Relaxed structures: amorphous SiO2/HfO2 with an oxide layer of 50% La and 50% Yb

Each slab has the added oxide between SiO2 below and HfO2 above. Learned potentials melted, quenched and relaxed it. DFT then relaxed only its middle, for up to 12 steps.

A slab (Hf24La4O108Si24Yb4), relaxed in r2SCAN:
164
Lattice="10.5 0 0 0 10.5 0 0 0 30" pbc="T T F"
O 8.34 2.939 5.481
O 9.342 5.638 5.72
O 2.795 9.296 5.911
O 0.24 7.899 6.044
O 4.373 0.968 6.069
O 0.444 3.66 6.079
Si 9.357 4.074 6.167
O 2.63 5.498 6.185
O 7.881 7.636 6.441
O 5.598 9.187 6.491
O 5.832 3.13 6.609
Si 9.432 7.019 6.588
Si 4.148 9.952 6.616
O 2.979 3.093 6.686
Si 1.805 4.212 6.811
O 5.072 6.774 6.778
Si 1.552 8.604 6.784
Si 4.413 2.364 6.917
Si 7.42 2.819 6.889
Si 6.339 7.835 7.055
Si 3.541 6.37 7.233
O 8.438 3.956 7.565
O 2.469 7.542 7.648
O 0.802 9.751 7.647
O 7.462 1.465 7.822
O 9.897 6.681 8.128
O 3.784 10.035 8.209
O 1.189 4.68 8.267
O 4.423 2.023 8.505
O 3.766 5.393 8.508
O 6.7 7.83 8.633
Si 0.62 0.262 8.886
O 9.77 1.144 8.873
O 1.883 1.278 8.887
Si 3.447 0.871 9.07
Si 0.252 5.694 9.128
Si 8.202 1.289 9.277
O 5.902 4.19 9.782
Si 4.571 5.15 9.899
O 9.668 4.877 10.012
O 7.041 0.405 10.114
O 8.119 2.682 10.072
O 1.106 6.525 10.233
Si 6.537 7.439 10.205
O 0.796 9.91 10.238
O 5.192 6.562 10.373
O 4.2 0.645 10.511
O 7.934 6.755 10.61
Si 6.933 3.473 10.812
Si 5.731 0.822 11.047
O 3.547 4.54 10.971
Si 8.808 5.547 11.213
O 6.33 8.6 11.302
O 6.058 2.344 11.625
O 7.714 4.493 11.8
Si 0.885 6.712 11.84
Si 0.699 9.796 11.862
O 9.601 10.084 12.101
O 1 8.248 12.234
O 9.92 6.096 12.267
O 5.599 0.118 12.525
Si 3.048 4.625 12.53
O 1.657 0.207 12.736
O 2.089 5.996 12.669
Si 6.047 9.026 12.845
O 2.244 3.335 12.955
O 4.264 5.066 13.493
O 7.458 9.398 13.635
Si 8.949 10.212 13.576
O 4.962 8.262 13.682
Yb 2.704 1.578 13.938
O 8.632 1.243 13.974
Yb 6.473 1.506 14.181
Yb 3.506 6.846 14.598
O 4.546 2.225 14.675
O 9.79 9.489 14.717
O 7.037 3.44 14.808
Yb 5.16 4.179 15.299
O 1.936 7.753 15.625
O 2.466 5.225 15.817
O 2.603 0.893 15.925
O 5.059 6.248 15.971
O 6.607 0.768 16.133
La 8.746 2.796 16.16
O 7.589 7.093 16.267
La 1.071 9.753 16.309
La 8.027 9.349 16.406
Hf 0.946 6.155 16.575
O 10.084 4.637 16.889
Si 6.159 6.968 16.902
O 9.721 0.839 16.998
O 10.184 7.899 17.094
La 4.519 1.213 17.283
O 5.386 3.538 17.32
O 5.615 8.497 17.29
O 6.051 6.261 18.435
O 0.895 6.152 18.599
O 3.442 9.643 18.648
O 8.546 2.83 18.67
O 0.602 2.712 18.788
O 3.406 2.869 18.774
O 3.505 6.291 18.767
O 8.575 9.628 18.795
O 0.683 9.814 18.751
Hf 4.59 4.506 18.878
O 8.821 6.251 18.932
Hf 9.995 1.014 19.018
Hf 10.026 4.471 19.023
Hf 4.549 8.021 19.013
Hf 10.02 7.999 19.084
O 6.329 1 19.735
O 6.178 4.351 20.122
Hf 7.379 6.248 20.223
O 6.183 8.174 20.177
Hf 2.105 2.685 20.288
Hf 7.34 2.688 20.271
Hf 2.112 6.213 20.318
Hf 7.329 9.841 20.329
Hf 2.168 9.861 20.281
O 1.003 7.962 20.444
O 0.914 0.99 20.529
O 0.941 4.53 20.502
O 8.703 1.027 20.724
O 8.663 4.476 20.719
O 3.487 4.557 20.737
O 3.379 0.996 20.796
O 3.488 8.021 20.767
O 8.655 7.992 20.765
O 2.295 2.766 22.388
O 7.547 2.765 22.378
O 2.296 6.264 22.39
O 7.547 6.265 22.378
O 2.295 9.767 22.389
O 7.546 9.766 22.379
O 4.821 2.761 22.584
O 10.074 2.762 22.579
O 4.821 6.26 22.582
O 10.075 6.263 22.577
O 4.821 9.761 22.584
O 10.073 9.761 22.58
Hf 3.708 1.012 22.876
Hf 8.96 1.012 22.864
Hf 3.708 4.511 22.875
Hf 8.96 4.512 22.863
Hf 3.709 8.011 22.874
Hf 8.961 8.011 22.863
Hf 1.043 2.761 23.971
Hf 6.297 2.76 23.965
Hf 1.042 6.261 23.971
Hf 6.297 6.26 23.965
Hf 1.043 9.76 23.971
Hf 6.297 9.76 23.966
O 2.337 1.014 24.348
O 7.59 1.014 24.336
O 2.337 4.511 24.347
O 7.59 4.513 24.334
O 2.338 8.013 24.345
O 7.589 8.012 24.333
O 5.15 1.01 24.397
O 10.396 1.011 24.391
O 5.15 4.511 24.396
O 10.396 4.512 24.393
O 5.15 8.01 24.396
O 10.396 8.01 24.393

A slab (Hf24La4O108Si24Yb4), relaxed in r2SCAN:
164
Lattice="10.5 0 0 0 10.5 0 0 0 29" pbc="T T F"
O 6.88 1.986 5.137
O 9.453 3.037 5.127
O 0.9 5.006 5.231
O 8.8 5.603 5.352
O 7.811 8.13 5.372
O 8.746 0.333 5.51
O 3.539 5.602 5.529
O 6.226 5.941 5.631
Si 8.409 1.913 5.713
Si 9.922 4.499 5.747
O 1.839 7.519 5.741
O 4.389 0.881 5.79
O 4.967 3.49 5.836
Si 2.026 5.938 5.994
Si 7.684 6.596 5.974
O 2.057 10.131 6.042
Si 5.539 1.998 6.06
Si 4.941 5.082 6.147
O 10.185 8.838 6.06
Si 8.664 9.329 6.121
Si 1.22 8.806 6.484
Si 3.386 0.126 6.831
O 8.416 2.32 7.284
O 10.035 4.465 7.376
O 3.985 9.291 7.517
O 5.978 1.661 7.606
O 1.813 5.718 7.595
O 7.998 6.759 7.588
O 8.048 9.364 7.641
O 4.933 5.23 7.75
O 3.024 1.074 8.075
O 1.264 8.725 8.105
O 1.68 3.224 8.173
Si 0.859 4.606 8.29
O 5.887 7.891 8.299
Si 7.259 2.281 8.4
Si 7.469 8.053 8.44
Si 4.512 8.521 8.818
Si 2.749 2.376 8.991
O 6.677 3.714 9.006
Si 5.174 4.41 9.136
O 4.127 3.166 9.246
O 3.238 7.553 9.159
Si 1.825 8.326 9.537
O 7.711 1.387 9.679
O 0.664 4.728 9.897
O 8.138 7.995 9.89
O 0.383 7.86 10.202
O 5.146 9.105 10.221
O 1.925 2.326 10.429
O 4.875 5.424 10.387
O 2.376 9.468 10.574
Si 9.463 8.47 10.699
O 9.268 10.103 10.824
Si 8.023 0.707 11.118
Si 1.411 3.782 11.072
O 2.678 4.647 11.567
O 6.612 0.02 11.725
Si 3.86 5.754 11.682
O 2.909 7.157 11.682
Si 5.693 9.158 11.753
Si 2.753 8.767 12.062
O 9.325 7.828 12.162
O 0.429 3.581 12.303
O 8.468 1.55 12.382
O 6.694 8.119 12.574
O 4.285 9.161 12.582
La 0.617 0.897 12.685
O 2.771 1.559 12.989
O 4.645 5.787 13.05
O 1.555 9.172 12.999
La 0.364 5.875 13.4
Si 8.207 8.098 13.359
Yb 6.939 0.859 14.05
O 8.451 9.56 14.014
O 8.605 6.815 14.239
Si 3.455 2.106 14.304
O 5.125 2.196 14.355
O 1.983 6.656 14.64
O 0.189 1.098 14.846
La 4.774 7.248 14.842
O 2.883 3.542 14.868
O 5.684 9.825 14.93
O 6.366 5.469 15.429
O 0.251 4.783 15.479
O 3.091 1.181 15.639
O 7.914 1.318 15.812
Yb 4.968 4.009 15.768
Yb 0.915 2.722 16.006
Yb 9.488 10.196 15.963
O 3.442 8.775 16.312
Hf 4.465 10.442 16.331
Hf 1.907 5.733 16.372
O 3.859 5.739 16.385
La 8.252 5.936 16.496
O 8.573 8.256 16.66
O 9.792 2.696 17.426
O 5.859 2.935 17.378
O 1.944 3.915 17.53
O 1.181 7.157 17.65
O 0.638 10.177 17.594
O 6.076 0.036 17.753
Hf 7.746 1.882 17.774
O 6.337 7.238 17.809
O 8.629 0.047 17.949
Hf 2.286 8.94 18.015
O 3.494 0.045 18.241
Hf 7.469 8.868 18.221
O 7.824 3.678 18.716
O 9.48 5.578 18.688
O 4.184 4.991 19.137
O 3.551 7.93 19.122
Hf 9.815 3.496 19.306
Hf 5.8 3.657 19.336
Hf 2.604 3.651 19.358
Hf 5.139 6.881 19.389
Hf 0.072 6.99 19.406
O 9.129 8.562 19.418
Hf 10.144 10.445 19.353
Hf 5.002 0.391 19.484
O 4.082 2.296 19.47
O 9.11 1.682 19.694
O 6.497 1.731 19.836
O 1.197 2.217 19.814
O 1.262 5.256 19.928
O 1.149 8.922 19.854
O 6.185 8.93 19.888
O 6.508 5.443 19.999
O 5.204 0.125 21.525
O 10.453 0.122 21.522
O 5.202 3.622 21.526
O 10.451 3.617 21.517
O 5.202 7.122 21.525
O 10.45 7.121 21.518
O 2.483 0.121 21.716
O 7.733 0.127 21.72
O 2.482 3.624 21.713
O 7.731 3.624 21.719
O 2.482 7.122 21.717
O 7.731 7.125 21.725
Hf 1.368 1.871 21.998
Hf 6.617 1.875 22.009
Hf 1.369 5.37 22
Hf 6.62 5.374 22.01
Hf 1.369 8.872 22.001
Hf 6.62 8.876 22.008
Hf 3.955 0.122 23.108
Hf 9.207 0.124 23.108
Hf 3.953 3.622 23.108
Hf 9.207 3.622 23.106
Hf 3.956 7.121 23.109
Hf 9.209 7.122 23.109
O 0.005 1.873 23.478
O 2.81 1.874 23.524
O 5.253 1.872 23.485
O 8.062 1.875 23.533
O 0.005 5.37 23.474
O 2.81 5.372 23.53
O 5.254 5.373 23.484
O 8.064 5.373 23.535
O 0.005 8.867 23.477
O 2.811 8.873 23.531
O 5.253 8.871 23.481
O 8.063 8.878 23.535

A slab (Hf24La4O108Si24Yb4), relaxed in r2SCAN:
164
Lattice="10.5 0 0 0 10.5 0 0 0 30" pbc="T T F"
O 8.882 0.385 5.295
O 0.942 1.291 5.388
O 3.593 0.827 5.522
O 0.524 9.231 5.518
O 6.196 0.616 5.607
O 0.556 6.672 5.749
Si 10.387 0.167 5.875
O 2.601 3.229 6.03
Si 7.65 1.052 6.141
Si 2.325 1.642 6.131
O 7.774 2.646 6.088
O 9.667 4.363 6.246
O 2.803 8.039 6.254
O 5.389 7.23 6.437
Si 1.197 8.036 6.37
Si 4.857 0.524 6.506
O 7.023 5.058 6.511
O 4.294 5.002 6.842
Si 0.125 5.529 6.816
Si 8.195 3.984 6.867
Si 5.708 5.776 7.099
Si 4.173 8.086 7.115
Si 2.924 4.26 7.245
O 4.696 9.592 7.207
O 10.269 0.291 7.485
O 1.544 5.079 7.476
O 7.701 0.554 7.693
O 2.305 1.253 7.734
O 4.858 1.587 7.763
O 9.619 6.216 7.91
O 0.794 8.129 7.968
O 8.791 8.791 8.39
Si 8.999 10.402 8.395
O 8.339 3.732 8.464
Si 3.509 1.893 8.641
O 3.883 7.493 8.608
Si 9.894 7.629 8.646
O 3.242 3.494 8.65
O 5.988 5.991 8.686
Si 4.935 6.793 9.659
O 9.081 0.433 9.918
O 3.568 1.218 10.079
Si 8.688 3.822 10.051
O 9.935 7.398 10.226
O 10.287 3.503 10.287
O 4.154 5.586 10.422
O 5.581 7.844 10.647
O 8.399 5.276 10.741
O 7.9 2.639 10.885
Si 8.399 1.058 11.266
O 1.915 4.614 11.382
Si 9.165 6.594 11.392
Si 3.207 1.772 11.535
Si 0.794 3.465 11.539
Si 3.503 4.762 11.605
O 1.62 2.057 11.676
O 4.049 3.183 11.739
O 7.02 0.339 11.763
O 8.222 7.551 12.287
Yb 6.428 8.769 12.285
O 10.353 6.091 12.367
O 9.435 1.117 12.476
O 3.793 0.709 12.582
O 0.03 3.615 12.999
O 3.893 5.417 13.007
La 6.103 2.235 13.298
O 6.025 6.943 13.527
Si 10.305 5.147 13.67
Si 5.117 5.739 14.015
Si 3.486 0.347 14.198
Yb 10.472 1.555 14.241
O 8.817 5.283 14.308
O 5.968 4.406 14.364
O 7.16 9.147 14.375
O 3.651 9.285 14.454
O 2.06 1.012 14.621
Hf 7.969 7.328 14.56
O 1.013 5.364 14.676
O 4.732 1.159 14.91
O 7.491 2.213 14.971
O 9.686 7.922 15.223
O 4.33 6.184 15.397
O 9.719 0.556 15.898
O 10.202 3.193 15.912
Yb 7.692 4.199 15.852
O 3.124 3.793 16.088
La 7.163 0.114 16.191
O 7.207 6.49 16.214
Yb 3.562 8.191 16.293
Hf 1.123 4.641 16.513
Si 3.905 5.112 16.587
O 1.675 8.551 17.046
Hf 10.281 8.07 17.065
La 3.253 1.436 17.189
O 2.673 5.943 17.235
O 4.675 9.979 17.308
Hf 10.073 1.785 17.423
O 0.101 6.103 17.379
O 5.175 4.931 17.561
O 8.438 8.921 17.7
O 8.136 1.444 17.837
O 7.831 4.478 17.928
O 1.005 0.548 18.044
O 1.276 3.189 18.029
O 4.792 7.555 17.96
O 5.046 2.315 18.144
Hf 6.563 6.532 18.222
Hf 4.807 9.283 19.188
Hf 5.133 3.769 19.345
O 8.5 6.643 19.268
O 0.137 8.331 19.328
La 1.737 6.574 19.385
O 9.644 2.748 19.504
O 3.305 0.497 19.559
O 6.452 8.056 19.624
Hf 8.508 8.646 19.704
Hf 8.14 1.324 19.835
Hf 8.567 4.693 19.761
Hf 1.285 10.112 19.766
O 3.077 4.454 19.86
O 6.311 5.394 19.925
O 3.002 8.477 19.931
O 9.581 10.444 19.995
Hf 1.118 3.28 20.071
O 6.777 10.349 20.076
O 6.964 3.008 20.202
O 0.097 4.971 20.242
O 1.321 1.389 20.744
O 4.578 2.979 21.238
O 4.55 6.54 21.425
O 4.579 9.955 21.384
Hf 3.316 1.173 21.671
O 8.016 4.84 21.799
O 8.005 8.287 21.775
O 7.966 1.321 21.886
O 2.151 6.509 21.929
O 2.094 9.873 21.915
O 2.152 3.228 21.952
Hf 3.591 4.81 21.995
Hf 3.579 8.232 22.013
Hf 6.477 3.018 22.198
Hf 6.476 6.522 22.198
Hf 6.477 10.019 22.201
O 5.586 1.269 22.823
O 5.588 4.769 22.816
O 5.586 8.269 22.825
O 10.062 3.009 22.854
O 10.061 6.515 22.857
O 10.06 10.013 22.866
Hf 8.998 1.267 23.571
Hf 9 4.768 23.558
Hf 8.998 8.267 23.566
O 2.639 1.265 23.744
O 2.641 4.769 23.742
Hf 1.312 3.014 23.791
Hf 1.313 6.516 23.793
O 2.643 8.267 23.754
Hf 1.313 10.013 23.796
O 7.784 3.017 23.917
O 7.782 6.511 23.913
O 7.782 10.013 23.924
O 0.273 1.268 24.64
O 0.273 4.762 24.631
O 0.272 8.262 24.638

A slab (Hf24La4O108Si24Yb4), relaxed in r2SCAN:
164
Lattice="10.5 0 0 0 10.5 0 0 0 29" pbc="T T F"
O 8.595 2.858 5.05
O 0.786 3.398 5.226
O 10.207 0.818 5.314
O 5.875 2.416 5.371
O 2.65 5.409 5.388
O 3.262 2.797 5.525
O 3.583 8.041 5.598
O 1.741 9.798 5.59
Si 10.053 2.413 5.652
O 4.184 0.282 5.81
Si 2.167 3.931 5.929
Si 7.246 3.088 5.951
O 9.866 8.601 6.008
Si 4.482 1.883 6.055
Si 0.245 10.005 6.124
O 7.181 4.684 6.234
O 5.073 6.066 6.162
Si 3.532 6.531 6.202
O 7.477 7.368 6.2
Si 3.209 9.513 6.186
Si 6.567 6.095 6.737
Si 8.673 8.107 7.032
O 10.048 2.59 7.262
O 7.49 2.323 7.36
O 4.572 2.184 7.644
O 2.063 4.099 7.564
O 2.935 6.519 7.723
O 0.291 10.341 7.714
O 3.147 9.309 7.788
O 8.343 9.506 7.827
Si 8.811 2.454 8.282
O 8.938 7.068 8.301
O 6.499 6.269 8.358
Si 2.335 5.307 8.634
Si 9.527 10.202 8.724
O 8.98 1.15 9.198
Si 4.532 1.694 9.194
O 8.854 3.798 9.158
O 0.951 5.609 9.412
Si 7.668 6.837 9.364
Si 3.465 9.332 9.371
O 4.481 0.096 9.473
O 3.144 2.214 9.814
O 3.457 5.029 9.757
O 5.819 2.257 10.041
O 9.921 9.424 10.044
O 4.267 8.131 10.117
O 2.013 9.327 10.115
O 7.445 8.219 10.204
O 7.804 5.688 10.507
Si 8.587 4.283 10.658
Si 0.684 8.907 10.911
Si 0.641 5.808 10.991
O 7.156 0.282 11.175
O 0.272 7.356 11.184
O 1.101 2.682 11.344
Si 6.693 1.854 11.353
Si 2.647 2.331 11.35
O 7.954 2.984 11.425
Si 3.464 5.149 11.374
O 9.944 4.767 11.487
Si 7.236 9.185 11.507
Si 4.479 7.858 11.735
O 3.627 3.642 11.945
O 1.964 5.567 11.876
O 4.583 6.206 11.853
O 5.895 8.578 12.2
O 0.566 9.629 12.345
O 3.094 1.234 12.421
O 3.282 8.393 12.619
O 8.396 9.123 12.692
O 6.026 1.999 12.806
Yb 10.492 2.79 13.109
Si 9.792 9.755 13.331
O 9.63 0.848 13.648
La 3.953 2.438 14.114
O 1.599 3.01 14.383
O 8.875 3.433 14.371
Yb 3.178 8.843 14.646
La 7.457 1.641 14.71
O 10.108 8.955 14.707
O 4.936 7.766 15.105
O 4.524 0.372 15.194
O 8.323 6.549 15.475
O 0.094 5.066 15.624
La 6.996 8.421 15.573
O 3.549 4.713 15.685
O 2.225 7.254 15.725
O 1.825 10.39 15.775
Hf 8.629 4.696 15.923
O 8.366 0.038 16.026
Yb 0.149 7.196 15.996
O 6.946 3.37 16.103
Hf 1.79 4.066 16.061
Hf 10.373 10.431 16.37
Yb 4.122 6.591 16.7
Hf 3.488 0.429 16.9
O 2.434 2.288 16.893
O 3.635 9.026 17.431
O 10.433 8.89 17.49
O 6.225 7.871 17.629
O 5.176 1.633 17.762
O 10.075 6.493 17.907
O 10.471 1.181 17.965
O 1.002 4.181 18.035
O 8.479 4.319 17.984
O 5.37 4.822 17.977
Hf 6.651 3.231 18.083
O 3.19 6.364 18.734
Hf 1.599 2.377 18.78
O 2.879 0.625 18.985
O 7.782 1.863 19.005
Hf 10.008 5.009 19.196
Hf 9.828 8.12 19.369
O 8.303 9.592 19.399
Hf 6.712 8.166 19.468
Hf 9.285 0.89 19.633
O 3.203 3.164 19.636
Hf 4.298 4.966 19.6
La 2.999 8.546 19.577
Hf 4.624 1.393 19.664
O 8.241 6.942 19.651
O 5.411 9.976 20.044
O 0.09 2.906 20.061
O 5.678 3.138 20.059
O 0.368 9.872 20.106
O 0.49 6.603 20.169
O 5.477 6.65 20.156
O 4.288 1.292 21.733
O 9.539 1.298 21.727
O 4.285 4.796 21.731
O 9.534 4.798 21.729
O 4.287 8.296 21.734
O 9.537 8.289 21.731
O 1.564 1.291 21.929
O 6.816 1.292 21.92
O 1.562 4.792 21.934
O 6.812 4.792 21.921
O 1.564 8.286 21.932
O 6.814 8.293 21.922
Hf 0.45 3.041 22.215
Hf 5.698 3.041 22.212
Hf 0.448 6.539 22.221
Hf 5.698 6.542 22.211
Hf 0.451 10.039 22.214
Hf 5.698 10.043 22.215
Hf 3.035 1.289 23.319
Hf 8.285 1.292 23.311
Hf 3.036 4.79 23.32
Hf 8.282 4.791 23.312
Hf 3.036 8.288 23.321
Hf 8.283 8.291 23.313
O 1.887 3.04 23.745
O 4.329 3.041 23.685
O 7.135 3.042 23.738
O 9.576 3.044 23.684
O 4.332 6.542 23.688
O 7.136 6.542 23.737
O 9.577 6.541 23.692
O 1.887 10.038 23.744
O 4.329 10.044 23.691
O 7.137 10.042 23.739
O 9.577 10.045 23.681
O 1.889 6.539 23.752

A slab (Hf24La4O108Si24Yb4), relaxed in r2SCAN:
164
Lattice="10.5 0 0 0 10.5 0 0 0 29" pbc="T T F"
O 8.186 3.61 5.137
O 2.804 2.815 5.155
O 5.684 2.677 5.303
O 4.209 0.537 5.366
O 9.304 6.249 5.393
O 7.726 0.898 5.521
O 0.268 4.088 5.476
O 0.856 7.983 5.578
Si 4.201 2.12 5.728
Si 7.235 2.443 5.811
Si 9.264 4.665 5.81
O 8.827 8.846 5.819
O 6.186 9.282 5.799
O 3.549 8.567 5.886
Si 1.425 3.113 6.047
Si 9.853 7.605 6.129
Si 4.667 9.713 6.187
Si 7.643 9.903 6.212
O 0.707 1.694 6.441
Si 2.077 8.446 6.562
O 1.689 9.894 7.166
O 4.124 2.274 7.334
O 7.365 2.613 7.434
O 1.978 3.761 7.432
O 8.797 4.752 7.365
Si 0.971 0.713 7.724
O 2.145 7.383 7.794
O 10.065 7.369 7.756
O 4.688 10.034 7.776
O 7.71 10.076 7.823
Si 2.926 2.761 8.301
Si 7.881 3.848 8.351
O 10.11 0.345 8.486
O 1.993 1.491 8.731
Si 0.854 7.152 8.759
O 6.665 4.708 9.021
Si 8.678 10.438 9.078
Si 4.561 9.865 9.385
O 3.71 3.326 9.535
O 8.836 3.34 9.553
O 0.949 8.535 9.598
O 5.138 8.44 9.939
O 3.057 9.979 9.936
O 7.86 0.952 10.046
O 0.772 6.08 9.969
O 5.35 0.561 10.143
O 9.011 9.291 10.173
Si 6.37 5.174 10.555
Si 1.961 9.111 10.708
O 6.833 6.704 10.776
O 4.813 5.024 11.026
Si 6.67 0.511 11.069
Si 8.771 3.701 11.134
Si 3.714 3.766 11.052
O 9.316 5.207 11.299
Si 5.971 8.008 11.287
O 7.159 4.057 11.486
Si 0.052 6.198 11.482
O 2.346 4.311 11.602
Si 9.831 9.241 11.564
O 6.81 9.408 11.627
O 0.837 9.979 11.563
O 2.53 8.065 11.742
O 9.95 7.659 11.825
O 4.297 2.651 12.091
O 9.412 2.731 12.195
O 6.755 1.264 12.464
O 5.242 7.544 12.629
La 3.228 6.223 12.806
O 0.736 5.819 12.908
O 9.386 9.956 12.953
O 2.072 1.419 13.174
Si 3.414 2.255 13.421
La 0.484 3.574 13.727
Yb 7.399 10.11 13.83
La 6.803 3.296 13.941
Yb 0.938 10.26 13.918
O 2.924 3.611 14.166
O 7.704 8.047 14.343
O 4.541 1.544 14.37
O 5.315 5.147 14.393
O 5.403 9.582 14.532
O 8.895 4.282 14.692
Yb 5.719 7.326 14.89
O 7.82 1.343 15.084
La 9.233 6.666 15.121
O 3.36 6.813 15.069
O 0.861 8.472 15.136
Si 4.506 0.171 15.287
O 2.891 10.28 15.367
O 0.318 1.238 15.478
Yb 3.678 4.657 15.851
O 1.377 4.837 16.068
Hf 2.532 8.235 16.215
O 7.129 6.291 16.262
O 5.477 3.294 16.434
Hf 9.058 1.75 16.521
O 5.103 0.492 16.756
O 4.638 8.282 16.81
Hf 1.645 1.146 17.104
O 3.114 2.373 17.279
Hf 6.496 4.766 17.317
O 4.683 5.671 17.539
O 9.023 0.092 17.554
O 8.096 3.274 17.566
O 0.196 2.518 17.709
O 9.607 6.342 17.736
O 2.201 9.787 17.726
Hf 0.942 5.539 17.796
O 2.037 7.106 17.753
Hf 4.994 1.973 18.017
Hf 5.266 7.453 18.417
O 7.025 8.483 18.742
O 6.842 1.093 19.049
O 6.729 5.977 18.99
O 5.899 3.513 19.058
Hf 8.147 10.03 19.226
O 1.582 1.083 19.319
O 1.514 4.408 19.299
Hf 8.51 6.623 19.373
Hf 7.707 2.873 19.512
Hf 2.966 10.048 19.522
Hf 0.624 2.74 19.648
O 4.184 1.038 19.747
O 4.113 8.374 19.825
O 9.131 4.608 19.931
O 9.313 1.499 19.97
O 9.312 8.386 19.96
O 2.712 3.001 21.557
O 7.963 3.009 21.561
O 2.717 6.507 21.556
O 7.965 6.506 21.562
O 2.715 10.012 21.561
O 7.966 10.006 21.561
O 5.241 3.004 21.754
O 10.49 3.007 21.757
O 5.243 6.507 21.758
O 10.493 6.505 21.751
O 5.245 10.007 21.752
O 10.492 10.006 21.759
Hf 4.126 1.255 22.045
Hf 9.378 1.255 22.045
Hf 4.13 4.755 22.04
Hf 9.377 4.756 22.045
Hf 4.131 8.257 22.042
Hf 9.379 8.255 22.045
Hf 1.464 3.005 23.144
Hf 6.711 3.005 23.145
Hf 1.465 6.504 23.14
Hf 6.715 6.505 23.148
Hf 1.465 10.005 23.146
Hf 6.714 10.006 23.145
O 2.757 1.257 23.52
O 8.006 1.258 23.516
O 2.759 4.755 23.511
O 8.008 4.757 23.52
O 2.759 8.257 23.512
O 8.009 8.255 23.518
O 0.316 1.256 23.572
O 5.565 1.255 23.571
O 0.318 4.758 23.57
O 5.566 4.755 23.569
O 0.318 8.253 23.571
O 5.567 8.259 23.573

A slab (Hf24La4O108Si24Yb4), relaxed in r2SCAN:
164
Lattice="10.5 0 0 0 10.5 0 0 0 29" pbc="T T F"
O 7.322 1.73 5.303
O 6.641 9.567 5.383
O 9.236 10.458 5.412
O 0.609 8.67 5.528
O 7.77 4.581 5.621
O 7.495 7.1 5.569
O 1.306 0.767 5.771
O 10.034 6.24 5.834
Si 7.697 0.242 5.855
O 2.22 6.694 6.028
O 4.83 7.526 5.97
Si 6.352 8.117 6.115
Si 0.179 10.134 6.066
O 3.028 2.708 6.242
Si 7.357 3.101 6.209
Si 8.454 5.959 6.211
O 4.219 4.967 6.331
Si 0.727 7.261 6.329
Si 3.73 6.478 6.595
O 5.844 3.1 6.827
Si 1.938 1.7 6.943
Si 4.263 3.494 6.998
O 8.655 2.882 7.138
O 7.672 0.173 7.489
O 0.671 2.4 7.744
O 6.643 8.289 7.698
O 0.143 10.117 7.696
O 8.443 6.073 7.844
O 0.541 7.594 7.929
O 2.887 0.908 8.03
O 3.634 6.554 8.193
Si 9.725 2.888 8.325
Si 7.491 9.409 8.498
O 3.903 3.24 8.59
Si 0.024 8.908 8.777
O 10.012 4.357 8.96
O 8.912 8.834 9.008
Si 8.702 5.305 9.254
Si 3.49 1.647 9.429
O 5.147 1.382 9.608
O 9.451 1.971 9.649
O 7.42 4.406 9.584
Si 3.365 6.103 9.743
O 6.661 9.723 9.844
Yb 5.525 3.84 10.129
O 0.73 9.136 10.177
O 2.244 5.007 10.29
O 2.74 7.475 10.282
O 2.918 0.408 10.429
O 4.767 5.697 10.375
O 9.085 6.34 10.469
Si 5.965 0.419 10.616
O 3.341 2.724 10.776
Si 1.637 8.212 11.116
Si 9.888 2.19 11.221
O 7.035 1.361 11.321
O 0.771 3.062 11.418
Si 2.239 3.775 11.382
O 5.029 10.195 11.779
Si 9.436 7.025 11.88
Si 3.373 10.438 11.883
O 9.937 0.782 11.957
O 8.739 3.156 11.959
O 0.605 7.267 11.985
O 2.577 9.044 12.139
O 5.927 3.563 12.234
O 8.664 8.406 12.219
Si 7.257 2.629 12.337
O 2.734 4.129 12.907
O 9.032 6.037 13.138
O 3.16 0.774 13.246
La 6.319 8.287 13.26
Yb 9.678 9.97 13.522
O 4.445 7.393 13.565
O 7.196 2.058 13.811
O 1.049 9.157 14.094
Yb 4.521 3.693 14.198
La 2.415 7.161 14.294
O 0.331 1.106 14.569
Si 9.556 6.308 14.671
Hf 2.061 0.17 14.802
O 0.501 5.628 14.845
O 7.686 10.074 14.849
O 6.009 4.943 14.894
O 9.522 7.872 14.995
La 0.636 3.262 15.158
O 6.814 7.5 15.384
Hf 7.028 1.306 15.545
O 5.111 1.971 15.6
O 3.231 4.929 15.703
O 8.517 5.471 15.705
Si 6.876 5.941 15.736
O 2.478 1.875 15.938
O 2.973 9.151 15.919
O 8.733 2.254 15.951
La 8.553 8.84 16.829
Hf 3.906 1.861 17.33
O 6.792 5.878 17.384
O 10.242 0.106 17.523
O 10.238 3.688 17.51
O 4.99 10.468 17.502
O 5.103 3.643 17.556
Hf 3.614 5.124 17.607
O 7.501 0.651 17.741
O 4.395 7.11 17.724
Hf 9.173 1.851 17.809
O 9.668 6.903 17.771
Hf 3.555 9.007 17.78
Hf 8.713 5.142 18.077
O 2.798 3.294 18.236
O 2.645 0.433 18.398
O 7.89 3.235 18.558
O 1.912 5.721 18.554
O 1.834 8.546 18.674
O 7.118 8.613 18.745
Hf 5.995 6.985 19.124
Hf 0.857 10.384 19.145
Hf 6.136 10.399 19.124
Yb 1.052 3.74 19.197
Hf 0.556 7.079 19.185
Hf 6.106 3.723 19.255
O 5.24 1.802 19.553
O 10.369 1.763 19.586
O 4.746 5.289 19.638
O 7.352 5.481 19.609
O 10.034 5.283 19.71
O 4.768 8.871 19.659
O 10.08 8.851 19.739
O 0.779 0.06 21.319
O 6.028 0.06 21.308
O 0.777 3.558 21.315
O 6.026 3.563 21.308
O 0.779 7.064 21.314
O 6.027 7.059 21.306
O 3.5 0.064 21.501
O 8.753 0.061 21.508
O 3.497 3.561 21.5
O 8.751 3.562 21.508
O 3.501 7.061 21.508
O 8.749 7.064 21.503
Hf 4.616 1.813 21.788
Hf 9.868 1.812 21.8
Hf 4.614 5.31 21.79
Hf 9.864 5.314 21.794
Hf 4.617 8.813 21.788
Hf 9.869 8.811 21.799
Hf 2.035 0.06 22.899
Hf 7.28 0.059 22.894
Hf 2.03 3.559 22.898
Hf 7.277 3.561 22.895
Hf 2.03 7.061 22.899
Hf 7.277 7.06 22.893
O 0.736 1.812 23.276
O 3.18 1.811 23.317
O 5.984 1.814 23.261
O 8.425 1.811 23.321
O 0.733 5.315 23.266
O 3.175 5.307 23.319
O 5.98 5.312 23.265
O 8.423 5.314 23.317
O 0.738 8.81 23.274
O 3.181 8.814 23.317
O 5.985 8.812 23.262
O 8.426 8.809 23.321
